Relaxed structures: Fm-3m InTe(100) on Fm-3m TiN(100)

1 cell of InTe(100) on 2 of TiN(100), with [01-1] along [001]; the film is strained by −3.4% and −3.4% in the plane and +2.0% along its normal. The learned potential PET-MAD placed the film on the substrate, for up to three pairs of terminations. DFT then relaxed up to 6 Å on each side of the interface, with the rest of the substrate held and the rest of the film rigid, and the same atoms of each slab alone.

The interface (4 In, 12 N, 4 Te and 12 Ti atoms), relaxed in r2SCAN+rVV10:
32
Lattice="2.9929 2.9929 0 -2.9929 2.9929 0 0 0 38.4" pbc="T T F"
N -2.991 2.993 7.604
N 0.001 2.993 7.604
Ti -1.496 4.487 7.787
Ti 1.497 4.487 7.787
Ti -0.002 2.991 9.788
Ti 2.991 2.991 9.788
N -1.497 4.488 9.768
N 1.496 4.488 9.768
Ti 1.494 1.496 11.868
N 0 2.992 11.898
Ti 1.494 4.489 11.868
N 0 5.984 11.898
N 1.495 1.496 13.972
Ti -0.002 2.992 14.026
Ti 2.991 2.992 14.017
N 1.495 4.489 13.972
Ti 1.495 1.496 16.102
N 2.991 2.992 16.136
Ti 1.495 4.489 16.102
N -0.002 2.992 16.15
N 1.495 1.496 18.223
Ti -0.002 2.993 18.201
Ti 2.991 2.992 18.177
N 1.495 4.489 18.223
In 2.988 2.995 21.081
Te -0.004 2.994 21.309
In -0.002 2.994 24.245
Te 2.99 2.994 24.477
Te 0.002 2.996 27.617
In 0 0.003 27.884
In -0.012 2.995 30.625
Te 2.981 2.995 31.025

The strained slab of Fm-3m InTe(100) alone (4 In and 4 Te atoms), relaxed in r2SCAN+rVV10:
8
Lattice="2.9929 2.9929 0 -2.9929 2.9929 0 0 0 23.04" pbc="T T F"
Te 0 2.999 6.492
In -0.001 0.006 6.911
In -0.002 2.997 9.621
Te -0.002 0.004 9.924
Te -0.005 3.003 13.067
In -0.008 0.01 13.335
In -0.019 3.002 16.076
Te 2.974 3.002 16.476
